Relaxed point defects in ZnSiAs2 (I-42d)

Each is one defect in a periodic cell, named by the atoms that it adds and removes. Nearby atoms may have rearranged, and its site needn't be the most stable one. Unless it was free, the lattice is the bulk crystal's, which may come from another functional.

One interstitial H atom (As24HSi12Zn12, charge +1), loosely relaxed in r2SCAN:
49
Lattice="2.8032 -8.4097 -5.4611 2.8032 8.4097 -5.4611 8.4097 -2.8032 5.4611" pbc="T T T"
Zn 5.605 -2.814 -8.234
Si 8.469 -0.066 -8.179
Zn 5.247 3.05 -7.948
As 4.202 -4.288 -6.869
As 6.995 -1.346 -6.855
As 4.146 1.271 -6.821
Si 5.693 -5.573 -5.581
Zn 8.408 -2.815 -5.492
Si 5.616 -0.004 -5.486
Si 11.183 0.004 -5.481
As 4.439 -7.146 -4.275
As 6.946 -4.213 -4.116
As 12.525 -4.218 -4.111
As 4.268 -1.402 -4.138
As 9.86 -1.402 -4.124
As 6.95 1.396 -4.132
As 4.266 4.198 -4.137
H 3.984 -6.074 -3.322
Zn 8.422 -5.631 -2.78
Si 5.589 -2.807 -2.79
Si 11.172 -2.825 -2.777
Zn 2.789 -0.004 -2.78
Si 5.621 2.805 -2.796
Zn 8.401 0 -2.749
As 9.779 -9.713 -1.392
As 7.009 -7.071 -1.396
As 9.788 -4.15 -1.4
As 4.197 -4.104 -1.366
As 1.383 -1.452 -1.394
As 6.996 -1.491 -1.413
As 4.234 1.46 -1.447
As 9.804 1.476 -1.394
As 7 4.126 -1.399
Zn 11.233 -5.596 -0.054
Zn 5.614 -0.008 -0.051
Zn 11.113 5.594 -0.052
Zn 5.595 -5.616 -0.03
Si 2.774 -2.78 -0.014
Si 8.391 -2.811 -0.043
Zn 11.178 -0.002 -0.008
Si 8.399 2.798 -0.039
As 9.691 -6.937 1.302
As 7.039 -4.185 1.324
As 4.157 -1.413 1.329
As 9.716 -1.412 1.337
As 7.076 1.385 1.315
Si 8.36 -5.568 2.694
Zn 5.597 -2.807 2.717
Si 8.395 -0.008 2.688

One interstitial H atom (As24HSi12Zn12, charge -1), loosely relaxed in r2SCAN:
49
Lattice="2.8032 -8.4097 -5.4611 2.8032 8.4097 -5.4611 8.4097 -2.8032 5.4611" pbc="T T T"
H 7.177 -1.163 -9.355
Si 8.092 -0.319 -8.5
Zn 5.611 -2.764 -8.133
As 4.2 -4.265 -6.83
As 4.228 1.336 -6.8
As 6.976 -1.367 -6.68
Zn 2.814 -8.349 -5.48
Si 5.62 -5.553 -5.452
Zn 2.814 -2.79 -5.442
Zn 8.453 -2.793 -5.374
Si 5.618 0.022 -5.402
Zn 2.841 2.838 -5.44
As 4.244 -6.913 -4.145
As 6.97 -4.201 -4.052
As 12.578 -4.154 -4.074
As 4.273 -1.384 -4.061
As 9.927 -1.366 -4.075
As 6.96 1.444 -4.067
As 4.301 4.248 -4.058
Zn 2.797 -5.576 -2.729
Si 5.615 -2.798 -2.718
Si 11.224 -2.787 -2.715
Zn 2.805 0.02 -2.702
Zn 8.446 0.033 -2.725
Si 5.624 2.833 -2.711
Zn 8.348 -5.672 -2.632
As 6.891 -7.228 -1.468
As 9.795 -9.708 -1.378
As 4.219 -4.144 -1.361
As 9.809 -4.129 -1.353
As 7.041 -1.455 -1.372
As 1.424 -1.462 -1.344
As 4.214 1.508 -1.345
As 9.833 1.512 -1.339
As 7.033 4.169 -1.344
Si 8.372 -8.353 -0.053
Zn 5.676 -5.662 -0.069
Si 2.856 -2.787 0.011
Si 8.426 -2.788 0.01
Zn 5.66 0.04 -0.004
Si 8.434 2.848 0.03
As 4.245 -1.42 1.326
As 9.739 -6.996 1.362
As 7.091 -4.215 1.354
As 9.759 -1.375 1.377
As 7.095 1.446 1.386
Si 8.439 -5.588 2.728
Zn 5.652 -2.807 2.724
Si 8.405 0.011 2.729

One interstitial H atom (As24HSi12Zn12, atomic moments summing to 0.4 μB), loosely relaxed in r2SCAN:
49
Lattice="2.8032 -8.4097 -5.4611 2.8032 8.4097 -5.4611 8.4097 -2.8032 5.4611" pbc="T T T"
Zn 5.599 -2.803 -8.217
Zn 5.282 3.06 -7.943
As 4.191 -4.278 -6.86
As 7.008 -1.338 -6.851
As 4.159 1.284 -6.814
Si 5.679 -5.588 -5.568
Zn 8.399 -2.818 -5.481
Si 5.617 -0.007 -5.488
As 4.494 -7.231 -4.358
As 6.936 -4.216 -4.101
As 12.528 -4.215 -4.118
As 4.271 -1.403 -4.131
As 9.867 -1.405 -4.118
As 6.957 1.404 -4.143
As 4.274 4.218 -4.124
H 3.692 -6.158 -3.479
Zn 8.423 -5.627 -2.773
Si 5.586 -2.812 -2.771
Si 11.187 -2.819 -2.766
Zn 2.793 0.003 -2.784
Zn 8.404 0.01 -2.754
Si 5.618 2.802 -2.795
Si 5.665 -8.443 -2.73
Zn 8.399 5.611 -2.733
As 9.793 -9.719 -1.378
As 7.022 -7.067 -1.381
As 9.792 -4.144 -1.39
As 1.401 -1.472 -1.413
As 7.002 -1.484 -1.408
As 4.229 1.461 -1.433
As 9.809 1.488 -1.402
As 6.996 4.126 -1.39
As 4.197 -4.104 -1.344
Zn 11.143 5.554 -0.084
Si 8.402 -8.408 -0.013
Zn 5.619 -5.595 -0.024
Zn 11.22 -5.601 -0.038
Si 2.792 -2.77 -0.012
Si 8.392 -2.802 -0.034
Zn 5.601 -0.016 -0.043
Zn 11.208 0.027 -0.026
Si 8.397 2.796 -0.038
As 9.695 -6.947 1.329
As 7.036 -4.162 1.349
As 9.732 -1.392 1.329
As 7.072 1.383 1.318
As 4.162 -1.403 1.358
Si 8.378 -5.571 2.677
Si 8.393 -0.007 2.693
